Relaxed surfaces of SiZn2Se4 (I-4)

Miller indices refer to the conventional cell with roughly a = 5.6 Å, c = 10.7 Å. A slab's termination, or an adsorbate's site, needn't be the most stable one. Unless it was free, the lattice is the bulk crystal's, which may come from another functional.

A (001) slab (24 Se, 6 Si and 12 Zn atoms), relaxed in r2SCAN+rVV10 with the first 16 atoms held:
42
Lattice="7.6377 0 0 0 7.6377 0 0 0 30.3725" pbc="T T F"
Zn 5.728 1.909 12.448
Zn 1.909 5.728 12.448
Se 0.141 1.798 13.774
Se 3.678 2.021 13.774
Se 3.96 5.616 13.774
Se 7.497 5.84 13.774
Si 0 0 15.186
Zn 3.819 0 15.186
Zn 0 3.819 15.186
Si 3.819 3.819 15.186
Se 5.84 0.141 16.598
Se 5.616 3.678 16.598
Se 2.021 3.96 16.598
Se 1.798 7.497 16.598
Zn 1.909 1.909 17.925
Zn 5.728 5.728 17.925
Zn 5.728 5.728 8.12
Se 3.808 1.737 8.206
Se 0.011 2.082 8.206
Se 0.31 5.645 8.333
Se 3.509 5.811 8.333
Si 3.763 0.114 9.702
Zn 0.01 0.209 9.722
Zn 3.809 3.61 9.722
Si 0.056 3.704 9.702
Se 5.862 3.967 11.091
Se 5.594 7.49 11.091
Se 2.003 0.159 11.167
Se 1.815 3.66 11.167
Se 0.159 5.632 19.206
Se 3.66 5.824 19.206
Se 3.966 1.777 19.281
Se 7.49 2.042 19.281
Zn 3.612 3.83 20.652
Si 0.117 3.873 20.671
Zn 0.207 7.626 20.652
Si 3.702 7.584 20.671
Se 5.814 4.129 22.04
Se 5.642 7.328 22.04
Se 1.74 3.83 22.167
Se 2.079 7.627 22.167
Zn 5.728 1.909 22.26

A (001) slab (16 Se, 4 Si and 8 Zn atoms), relaxed in r2SCAN+rVV10:
28
Lattice="5.4007 0 0 0 10.955 0 0 0 24.7823" pbc="T T F"
Zn 2.701 0.4 6.841
Se 4.355 1.929 6.991
Se 1.047 9.825 6.987
Si 0 0.398 8.301
Se 1.402 1.824 9.461
Se 3.851 4.553 9.544
Se 1.547 7.193 9.543
Se 3.999 9.926 9.46
Zn 5.343 3.25 10.835
Zn 0.06 8.5 10.835
Zn 2.701 0.398 10.93
Si 2.701 5.875 10.896
Se 4.122 1.743 12.42
Se 1.421 4.531 12.363
Se 3.979 7.221 12.362
Se 1.28 10.008 12.42
Si 0 0.397 13.886
Zn 2.64 3.023 13.947
Zn 5.4 5.875 13.852
Zn 2.758 8.728 13.947
Se 1.153 1.715 15.239
Se 4.25 10.03 15.239
Se 4.102 4.449 15.322
Se 1.298 7.301 15.321
Si 2.7 5.876 16.481
Se 1.654 4.348 17.795
Se 3.746 7.407 17.792
Zn 0 5.878 17.942

A (001) slab (24 Se, 6 Si and 12 Zn atoms), relaxed in r2SCAN+rVV10 with the first 14 atoms held:
42
Lattice="5.4007 0 0 0 10.8014 0 0 0 29.0457" pbc="T T F"
Zn 0 2.7 12.448
Zn 0 8.101 12.448
Se 1.371 1.171 13.774
Se 4.03 4.229 13.774
Se 1.371 6.572 13.774
Se 4.03 9.63 13.774
Si 0 0 15.186
Zn 2.7 2.7 15.186
Si 0 5.401 15.186
Zn 2.7 8.101 15.186
Se 4.229 1.371 16.598
Se 1.171 4.03 16.598
Se 4.229 6.771 16.598
Se 1.171 9.431 16.598
Zn 4.317 6.257 5.937
Zn 2.694 10.8 8.127
Se 3.954 3.955 8.223
Se 1.434 6.856 8.217
Se 1.188 1.666 8.313
Se 4.21 9.141 8.312
Zn 0 5.402 9.579
Si 2.739 2.849 9.713
Si 2.662 7.946 9.708
Zn 5.398 0.003 9.827
Se 3.807 1.346 11.134
Se 1.489 4.114 11.135
Se 3.911 6.687 11.136
Se 1.591 9.45 11.124
Zn 2.7 0 17.904
Zn 2.7 5.401 17.985
Se 1.229 1.566 19.084
Se 4.172 9.236 19.084
Se 3.986 3.863 19.436
Se 1.415 6.939 19.436
Zn 0 0 20.458
Si 2.437 2.687 20.668
Si 2.964 8.114 20.668
Zn 0 5.401 20.922
Se 3.529 0.898 21.953
Se 1.872 9.904 21.952
Se 1.207 3.693 22.213
Se 4.194 7.109 22.212

A (112) slab (16 Se, 4 Si and 8 Zn atoms), relaxed in r2SCAN+rVV10 with the first 10 atoms held:
28
Lattice="6.6773 0 0 0 7.6377 0 0 0 26.5431" pbc="T T F"
Si 2.309 0 11.026
Zn 5.648 1.909 11.026
Zn 2.309 3.819 11.026
Se 5.725 5.616 13.235
Se 2.439 0.141 13.308
Se 5.564 2.021 13.466
Se 2.311 3.678 13.491
Zn 0.125 0 14.158
Si 0.125 3.819 14.158
Zn 3.464 5.728 14.158
Se 3.514 2.087 6.847
Se 3.548 5.661 6.945
Se 0.04 3.673 7.023
Si 4.641 3.766 7.853
Zn 4.004 0.153 8.046
Zn 1.466 5.201 8.04
Se 1.238 1.777 10.054
Se 4.622 3.939 10.163
Se 1.055 5.841 10.323
Se 4.498 7.475 10.382
Se 3.543 1.709 16.402
Se 0.262 3.925 16.468
Se 3.339 5.834 16.627
Se 0.084 7.365 16.594
Zn 1.213 1.75 16.82
Zn 4.547 3.814 16.789
Si 4.633 7.591 17.575
Se 4.723 0.005 19.668

A (103) slab (16 Se, 4 Si and 8 Zn atoms), relaxed in r2SCAN+rVV10 with the first 12 atoms held:
28
Lattice="5.4007 0 0 -2.7003 9.779 0 0 0 25.2429" pbc="T T F"
Zn 2.7 3.899 10.308
Se 1.171 5.792 10.733
Zn 2.7 7.67 11.065
Se 1.33 9.68 11.307
Si 0 1.662 11.821
Se 4.229 3.589 12.223
Se -1.33 7.147 13.02
Zn 0 9.204 13.333
Se 1.171 1.318 13.758
Zn 2.7 3.196 14.09
Se 1.33 5.206 14.332
Si 2.7 6.967 14.846
Se 1.197 6.362 6.906
Se 4.083 0.6 7.036
Zn 2.289 8.359 7.67
Zn -0.303 2.163 8.317
Se 4.001 4.328 8.304
Si 0 6.114 8.731
Se -1.174 8.059 9.215
Se 1.391 1.82 10.038
Se 1.593 8.95 15.264
Se 4.063 2.633 16.088
Zn 0.005 4.795 16.355
Zn -0.247 8.652 16.699
Se -1.559 6.643 16.85
Si 2.327 2.559 17.488
Se 1.531 0.601 18.053
Se 1.338 4.275 18.376

A (102) slab (24 Se, 6 Si and 12 Zn atoms), relaxed in r2SCAN+rVV10 with the first 26 atoms held:
42
Lattice="5.4007 0 0 0 15.3844 0 0 0 27.4445" pbc="T T F"
Zn 0 0.109 10.816
Zn 0 3.955 10.816
Si 0 7.801 10.816
Se 4.229 9.769 10.831
Se 3.872 2.048 10.86
Se 4.071 13.414 10.913
Se 1.33 11.769 12.581
Zn 2.7 5.905 12.739
Zn 2.7 9.751 12.739
Si 2.7 13.597 12.739
Se 1.529 0.181 12.754
Se 1.371 3.826 12.836
Se 1.171 7.844 12.783
Se 4.03 2.181 14.504
Zn 0 0.163 14.661
Si 0 4.009 14.661
Se 4.229 5.977 14.677
Zn 0 11.701 14.661
Se 3.872 13.64 14.706
Se 4.071 9.622 14.759
Se 1.33 7.978 16.427
Zn 2.7 2.113 16.584
Se 1.171 4.052 16.629
Zn 2.7 5.959 16.584
Si 2.7 9.805 16.584
Se 1.529 11.773 16.6
Se 3.583 2.142 6.817
Zn 0.148 2.037 7.976
Se 0.859 7.694 8.717
Se 1.406 0.15 8.794
Se 1.419 3.972 8.846
Si 2.701 2.047 8.886
Zn 2.785 8.323 9.72
Se 3.949 6.009 10.661
Se 1.435 0.033 16.649
Zn 5.113 11.521 18.1
Se 4.099 13.757 18.342
Si 0.066 0.189 18.471
Se 4.099 2.056 18.608
Se 3.766 9.697 18.563
Zn 2.919 0.13 19.528
Se 0.904 0.198 20.576

A (123) slab (24 Se, 6 Si and 12 Zn atoms), relaxed in r2SCAN+rVV10 with the first 18 atoms held:
42
Lattice="6.6773 0 0 -2.1841 11.8771 0 0 0 27.541" pbc="T T F"
Se 1.364 0.712 11.342
Zn 1.28 8.83 11.652
Se 2.432 10.984 11.755
Zn 4.618 6.989 12.156
Se -0.981 9.182 12.513
Se 2.304 7.077 13.013
Si 4.618 3.305 13.163
Se -0.82 5.221 13.356
Zn 1.28 1.463 13.667
Se 2.432 3.617 13.769
Zn 2.434 11.499 14.17
Se 5.696 1.815 14.528
Se 0.12 11.587 15.028
Si 2.434 7.815 15.178
Se 3.673 9.731 15.371
Zn -0.904 5.973 15.681
Se 0.248 8.127 15.784
Zn 2.434 4.131 16.185
Se 0.207 5.085 6.995
Si 0.288 5.906 8.929
Se 4.349 10.43 8.88
Zn -0.685 8.879 8.955
Se 1.415 7.982 9.228
Se 4.779 6.534 9.697
Zn 3.55 4.558 10.038
Zn 0.172 2.622 10.641
Se 1.272 4.713 10.653
Se 4.489 2.56 10.932
Si 4.579 10.673 11.119
Se 3.514 6.365 16.559
Se 0.138 4.268 17.003
Si 2.336 0.477 17.228
Se 3.65 2.353 17.412
Zn 3.365 10.911 17.438
Se 0.295 0.749 18.076
Zn 0.752 8.458 18.125
Se 1.272 10.816 18.585
Si 0.13 5.021 19.26
Zn 3.172 3.7 19.465
Se 4.669 5.468 19.792
Se 1.255 6.942 19.755
Se 1.081 3.408 20.486
